Relaxed structures: Fm-3m NaBr(100) on P-3m1 Ge2As2Te5(0001)

5 cells of NaBr(100) on 6 of Ge2As2Te5(0001), with [011] along [11-20]; the film is strained by +2.6% and −1.3% in the plane and +0.0% along its normal. The learned potential PET-MAD placed the film on the substrate, for up to three pairs of terminations. DFT then relaxed up to 6 Å on each side of the interface, with the rest of the substrate held and the rest of the film rigid, and the same atoms of each slab alone.

The interface (24 As, 35 Br, 24 Ge, 35 Na and 60 Te atoms), relaxed in r2SCAN+rVV10:
178
Lattice="4.111 0 0 0 21.3615 0 0 0 64.8" pbc="T T F"
Te 2.057 1.187 6.517
Te 0.001 4.747 6.517
Te 2.057 8.308 6.517
Te 0.001 11.868 6.517
Te 2.057 15.428 6.517
Te 0.001 18.988 6.517
As 0.001 0.002 8.081
As 2.056 3.562 8.081
As 0.001 7.122 8.081
As 2.056 10.682 8.081
As 0.001 14.242 8.081
As 2.056 17.803 8.081
Te 0.004 2.375 9.907
Te 2.06 5.935 9.907
Te 0.004 9.495 9.907
Te 2.06 13.055 9.907
Te 0.004 16.616 9.907
Te 2.06 20.176 9.907
Ge 2.056 1.187 11.605
Ge 0 4.747 11.605
Ge 2.056 8.307 11.605
Ge 0 11.867 11.605
Ge 2.056 15.428 11.605
Ge 0 18.988 11.605
Te 0 0 13.379
Te 2.056 3.56 13.379
Te 0 7.12 13.379
Te 2.056 10.681 13.379
Te 0 14.241 13.379
Te 2.056 17.801 13.379
Ge 0 2.373 15.152
Ge 2.056 5.934 15.152
Ge 0 9.494 15.152
Ge 2.056 13.054 15.152
Ge 0 16.614 15.152
Ge 2.056 20.175 15.152
Te 2.056 1.187 16.854
Te 0 4.747 16.854
Te 2.056 8.307 16.854
Te 0 11.867 16.854
Te 2.056 15.428 16.854
Te 0 18.988 16.854
As 0 0 18.72
As 2.056 3.56 18.72
As 0 7.12 18.72
As 2.056 10.681 18.72
As 0 14.241 18.72
As 2.056 17.801 18.72
Te 0 2.373 20.254
Te 2.056 5.934 20.254
Te 0 9.494 20.254
Te 2.056 13.054 20.254
Te 0 16.614 20.254
Te 2.056 20.175 20.254
Te 2.056 1.187 23.389
Te 0 4.747 23.389
Te 2.056 8.307 23.389
Te 0 11.867 23.389
Te 2.056 15.428 23.389
Te 0 18.988 23.389
As 0 0 24.923
As 2.056 3.56 24.923
As 0 7.12 24.923
As 2.056 10.681 24.923
As 0 14.241 24.923
As 2.056 17.801 24.923
Te 0 2.373 26.789
Te 2.056 5.934 26.789
Te 0 9.494 26.789
Te 2.056 13.054 26.789
Te 0 16.614 26.789
Te 2.056 20.175 26.789
Ge 2.056 1.187 28.491
Ge 0 4.747 28.491
Ge 2.056 8.307 28.491
Ge 0 11.867 28.491
Ge 2.056 15.428 28.491
Ge 0 18.988 28.491
Te 0 0 30.264
Te 2.056 3.56 30.264
Te 0 7.12 30.264
Te 2.056 10.681 30.264
Te 0 14.241 30.264
Te 2.056 17.801 30.264
Ge 0 2.373 32.038
Ge 2.056 5.934 32.038
Ge 0 9.494 32.038
Ge 2.056 13.054 32.038
Ge 0 16.614 32.038
Ge 2.056 20.175 32.038
Te 2.085 8.281 33.742
Te 4.084 11.841 33.712
Te 2.082 15.404 33.721
Te 2.08 1.163 33.8
Te 4.087 4.726 33.79
Te 4.088 18.965 33.772
As 4.029 0.025 35.631
As 2.134 3.603 35.639
As 4.029 7.175 35.593
As 2.116 10.734 35.565
As 4.046 14.278 35.552
As 2.12 17.826 35.607
Te 4.055 9.534 37.122
Te 2.112 13.042 37.096
Te 4.064 16.544 37.136
Te 4.071 2.345 37.186
Te 2.112 5.96 37.16
Te 2.1 20.096 37.175
Br 1.157 0.284 40.553
Na 3.209 2.393 40.62
Br 1.148 4.502 40.555
Na 3.243 6.634 40.613
Br 1.226 8.766 40.566
Na 3.219 10.922 40.632
Br 1.1 13.081 40.62
Na 3.22 15.239 40.635
Br 1.222 17.389 40.572
Na 3.244 19.517 40.614
Na 1.175 0.267 43.509
Br 3.226 2.396 43.535
Na 1.174 4.524 43.509
Br 3.235 6.657 43.529
Na 1.178 8.791 43.513
Br 3.228 10.93 43.536
Na 1.17 13.077 43.533
Br 3.228 15.224 43.539
Na 1.179 17.363 43.516
Br 3.236 19.497 43.531
Br 1.176 0.261 46.468
Na 3.231 2.397 46.468
Br 1.176 4.533 46.468
Na 3.231 6.669 46.468
Br 1.176 8.805 46.468
Na 3.231 10.941 46.468
Br 1.176 13.078 46.468
Na 3.231 15.214 46.468
Br 1.176 17.35 46.468
Na 3.231 19.486 46.468
Na 1.176 0.261 49.413
Br 3.231 2.397 49.413
Na 1.176 4.533 49.413
Br 3.231 6.669 49.413
Na 1.176 8.805 49.413
Br 3.231 10.941 49.413
Na 1.176 13.078 49.413
Br 3.231 15.214 49.413
Na 1.176 17.35 49.413
Br 3.231 19.486 49.413
Br 1.176 0.261 52.357
Na 3.231 2.397 52.357
Br 1.176 4.533 52.357
Na 3.231 6.669 52.357
Br 1.176 8.805 52.357
Na 3.231 10.941 52.357
Br 1.176 13.078 52.357
Na 3.231 15.214 52.357
Br 1.176 17.35 52.357
Na 3.231 19.486 52.357
Na 1.185 0.264 55.322
Br 3.231 2.394 55.284
Na 1.185 4.536 55.322
Br 3.231 6.666 55.284
Na 1.185 8.808 55.322
Br 3.231 10.938 55.284
Na 1.185 13.08 55.322
Br 3.231 15.211 55.284
Na 1.185 17.353 55.322
Br 3.231 19.483 55.284
Na 3.235 2.394 58.177
Na 3.235 6.667 58.177
Na 3.235 10.939 58.177
Na 3.235 15.211 58.177
Na 3.235 19.484 58.177
Br 1.178 0.256 58.304
Br 1.178 4.528 58.304
Br 1.178 8.801 58.304
Br 1.178 13.073 58.304
Br 1.178 17.345 58.304

The strained slab of Fm-3m NaBr(100) alone (35 Br and 35 Na atoms), relaxed in r2SCAN+rVV10:
70
Lattice="4.111 0 0 0 21.3615 0 0 0 32" pbc="T T F"
Br 1.181 0.257 7.111
Br 1.178 4.532 7.11
Br 1.19 8.807 7.112
Br 1.175 13.075 7.109
Br 1.188 17.345 7.11
Na 3.234 2.395 7.241
Na 3.242 6.669 7.242
Na 3.237 10.941 7.243
Na 3.238 15.213 7.243
Na 3.24 19.483 7.243
Na 1.184 0.258 10.088
Br 3.235 2.397 10.13
Na 1.181 4.532 10.087
Br 3.238 6.67 10.13
Na 1.182 8.804 10.086
Br 3.236 10.941 10.131
Na 1.182 13.075 10.085
Br 3.236 15.212 10.131
Na 1.184 17.347 10.086
Br 3.239 19.486 10.128
Br 1.181 0.264 13.055
Na 3.236 2.4 13.055
Br 1.181 4.537 13.055
Na 3.236 6.673 13.055
Br 1.181 8.809 13.055
Na 3.236 10.945 13.055
Br 1.181 13.081 13.055
Na 3.236 15.217 13.055
Br 1.181 17.353 13.055
Na 3.236 19.489 13.055
Na 1.181 0.264 15.999
Br 3.236 2.4 15.999
Na 1.181 4.537 15.999
Br 3.236 6.673 15.999
Na 1.181 8.809 15.999
Br 3.236 10.945 15.999
Na 1.181 13.081 15.999
Br 3.236 15.217 15.999
Na 1.181 17.353 15.999
Br 3.236 19.489 15.999
Br 1.181 0.264 18.943
Na 3.236 2.4 18.943
Br 1.181 4.537 18.943
Na 3.236 6.673 18.943
Br 1.181 8.809 18.943
Na 3.236 10.945 18.943
Br 1.181 13.081 18.943
Na 3.236 15.217 18.943
Br 1.181 17.353 18.943
Na 3.236 19.489 18.943
Na 1.19 0.267 21.908
Br 3.236 2.397 21.87
Na 1.19 4.539 21.908
Br 3.236 6.67 21.87
Na 1.19 8.812 21.908
Br 3.236 10.942 21.87
Na 1.19 13.084 21.908
Br 3.236 15.214 21.87
Na 1.19 17.356 21.908
Br 3.236 19.486 21.87
Na 3.24 2.398 24.764
Na 3.24 6.67 24.764
Na 3.24 10.943 24.764
Na 3.24 15.215 24.764
Na 3.24 19.487 24.764
Br 1.183 0.26 24.891
Br 1.183 4.532 24.891
Br 1.183 8.804 24.891
Br 1.183 13.076 24.891
Br 1.183 17.349 24.891
